Relaxed surfaces of GdKSr7Ba15As16 (P1)

Miller indices refer to the conventional cell with roughly a = 11.8 Å, b = 11.9 Å, c = 11.8 Å, alpha = 87.1°, beta = 92.2°, gamma = 92.1°. A slab's termination, or an adsorbate's site, needn't be the most stable one. Unless it was free, the lattice is the bulk crystal's, which may come from another functional.

A (010) slab (16 As, 15 Ba, 1 Gd, 1 K and 7 Sr atoms, net moment 7 μB), relaxed in r2SCAN with the first 17 atoms held:
40
Lattice="11.7457 0 0 -0.4639 11.7581 0 0 0 25.4101" pbc="T T F"
As 1.467 10.122 10.922
As 7.185 9.871 10.986
As 1.763 3.947 11.095
As 7.263 4.431 11.176
Gd 8.341 7.155 11.273
Sr 4.375 8.716 11.392
Ba 3.318 1.145 11.541
Ba 10.416 3.263 11.474
As 9.637 7.501 13.807
Ba 3.014 4.741 13.94
Ba 0.834 8.927 13.872
Ba 8.403 10.634 13.857
Sr 6.957 3.13 13.968
As 3.836 7.817 14.277
As 9.815 1.895 14.37
As 4.293 1.702 14.611
Sr 6.704 7.298 15.24
K 6.901 8.518 7.861
Ba 2.924 10.304 8.027
Ba 8.412 4.393 8.061
Ba 1.349 2.696 8.179
As 4.458 1.588 8.499
As 10.049 1.693 8.65
As 3.965 7.357 8.589
As 9.795 7.101 8.891
Sr 4.557 4.569 9.696
Ba 10.211 10.406 9.681
Sr 7.2 1.026 9.797
Ba 1.049 6.926 9.958
Ba 10.27 4.851 15.629
Ba 1.084 1.361 15.702
Sr 4.179 10.635 15.696
As 7.121 4.557 16.76
As 7.068 10.091 16.774
As 1.55 4.513 16.864
As 1.013 10.099 16.862
Ba 8.296 1.431 17.197
Sr 4.379 3.338 17.23
Ba 9.904 8.721 17.235
Ba 2.75 7.409 17.356

A (100) slab (16 As, 15 Ba, 1 Gd, 1 K and 7 Sr atoms, net moment 7 μB), relaxed in r2SCAN with the first 17 atoms held:
40
Lattice="11.7673 0 0 0.6212 11.8661 0 0 0 25.1157" pbc="T T F"
As 8.196 8.069 10.751
As 8.122 1.852 10.901
As 1.995 2.178 11.129
As 2.539 7.857 11.206
Sr 5.447 9.189 11.303
Sr 10.912 3.202 11.431
Sr 3.51 4.947 11.372
Sr 9.621 10.814 11.368
K 9.356 7.235 13.67
Sr 3.316 1.436 13.821
Sr 7.491 2.71 13.78
Sr 1.871 9.259 13.856
As 4.808 4.175 14.109
As 5.226 10.499 14.075
As 10.665 10.303 14.205
As 10.24 4.188 14.304
Ba 5.222 7.257 14.992
Ba 8.003 9.375 7.906
Ba 9.347 1.644 7.987
Ba 1.827 3.232 8.056
Ba 3.615 7.615 8.099
As 4.678 4.639 8.522
As 5.047 10.509 8.497
As 11.003 10.547 8.516
As 10.755 4.504 8.568
Ba 5.096 1.533 9.821
Ba 7.651 5.053 9.77
Ba 11.294 7.456 9.791
Ba 2.09 11.029 9.9
Ba 1.551 4.806 15.274
Gd 7.891 10.598 15.326
Ba 10.763 1.245 15.674
As 2.27 7.787 16.486
As 7.532 1.307 16.617
As 2.066 1.532 16.638
As 7.921 8.027 16.679
Ba 8.525 4.816 16.824
Ba 4.807 2.905 17.148
Ba 11.043 8.893 17.068
Ba 4.057 10.506 17.121

A (001) slab (16 As, 15 Ba, 1 Gd, 1 K and 7 Sr atoms, net moment 7 μB), relaxed in r2SCAN with the first 17 atoms held:
40
Lattice="11.7457 0 0 0.4612 11.8734 0 0 0 25.1906" pbc="T T F"
Ba 10.88 1.659 10.043
As 2.227 2.003 10.746
As 2.374 8.072 10.879
As 8.009 8.228 11.14
As 7.726 1.898 11.225
Sr 4.997 3.301 11.411
Ba 8.761 5.097 11.425
Ba 11.153 9.313 11.403
Ba 3.939 10.995 11.394
Ba 1.485 2.906 13.779
Ba 3.657 7.371 13.764
Gd 8.805 1.662 13.941
Sr 7.629 9.566 13.882
As 10.289 4.129 14.116
As 4.38 4.301 14.192
As 10.562 10.988 14.158
As 4.761 10.502 14.448
Ba 3.663 1.755 7.921
Ba 2.013 9.571 8.012
Ba 9.246 7.725 8.071
Sr 7.718 3.295 8.273
As 5.092 10.601 8.329
As 10.762 10.622 8.506
As 5.066 4.677 8.597
As 10.375 4.757 8.66
Ba 1.738 5.137 9.649
Sr 5.294 7.629 9.613
Sr 7.854 11.059 9.701
Ba 10.869 7.261 15.294
Sr 4.823 1.452 15.615
K 7.275 4.989 15.561
Ba 1.752 10.866 15.669
As 7.733 1.706 16.566
As 2.098 7.721 16.64
As 7.953 8.07 16.592
As 1.805 1.941 16.908
Sr 5.076 8.958 17.041
Ba 10.6 3.095 17.179
Ba 3.239 4.771 17.187
Ba 9.429 10.78 17.237

A (01-1) slab (32 As, 30 Ba, 2 Gd, 2 K and 14 Sr atoms, net moment 14 μB), relaxed in r2SCAN with the first 36 atoms held:
80
Lattice="11.7457 0 0 0.9251 17.1296 0 0 0 31.321" pbc="T T F"
Ba 1.947 13.972 12.231
Sr 4.836 3.077 12.5
Ba 1.545 5.698 12.527
Sr 5.3 11.747 12.49
As 10.75 14.632 13.314
As 4.754 6.095 13.452
As 4.841 14.705 13.487
As 8.11 11.195 13.584
As 1.91 2.592 13.66
As 10.276 6.123 13.759
As 2.392 11.058 13.803
As 7.545 2.527 13.957
Ba 10.689 3.136 14.893
Sr 7.418 5.51 14.904
Ba 11.141 11.669 14.885
K 7.74 14.287 14.894
Ba 3.193 0.104 15.28
Ba 3.779 8.622 15.281
Ba 3.475 4.367 16.04
Ba 3.838 12.968 16.075
Ba 11.315 16.139 16.232
Sr 7.683 9.791 16.394
Ba 10.877 7.141 16.796
Sr 7.165 1.621 16.871
As 2.224 6.91 17.543
As 2.463 15.497 17.657
As 8.451 15.72 17.706
As 7.724 6.504 17.82
As 10.397 10.362 17.805
As 4.297 1.914 17.926
As 5.062 10.42 17.867
As 10.098 2.467 18.047
Sr 4.995 7.398 18.917
Ba 1.752 9.94 18.87
Sr 5.591 16.072 18.881
Ba 1.296 1.393 18.987
Ba 5.008 13.565 8.423
Sr 7.131 0.648 8.503
Ba 4.679 5.04 8.522
Ba 10.89 7.517 8.722
Sr 7.548 9.909 8.74
Ba 11.313 15.414 9.137
As 7.598 6.881 9.385
As 2.721 15.479 9.461
As 2.16 6.864 9.58
As 9.796 1.39 9.73
As 4.816 2.112 9.675
As 4.85 10.737 9.689
As 7.908 14.856 9.71
As 10.337 10.61 9.941
Ba 1.264 1.511 10.414
Ba 1.776 10.088 10.626
Sr 4.925 7.808 10.896
Sr 5.296 16.266 10.96
Ba 8.56 4.123 11.141
Gd 9.182 12.82 11.503
Ba 8.922 8.492 12.142
Ba 9.085 17.08 12.183
Ba 9.082 12.944 19.318
Gd 8.692 4.405 19.575
Ba 8.623 8.547 20.247
Ba 8.755 0.002 20.272
Sr 4.784 3.702 20.437
Sr 5.178 12.065 20.508
Ba 1.617 5.841 20.824
Ba 2.03 14.435 20.999
As 10.21 5.95 21.372
As 7.408 2.605 21.607
As 4.684 6.621 21.728
As 2.417 11.228 21.727
As 5.351 15.055 21.674
As 2.078 2.645 21.835
As 10.609 14.413 21.858
As 7.673 11.016 22.121
Ba 10.736 3.055 22.544
Ba 11.099 11.414 22.658
Ba 4.556 0.877 22.756
Ba 4.728 9.396 23.026
Sr 7.8 13.898 22.979
K 7.324 5.539 23.16
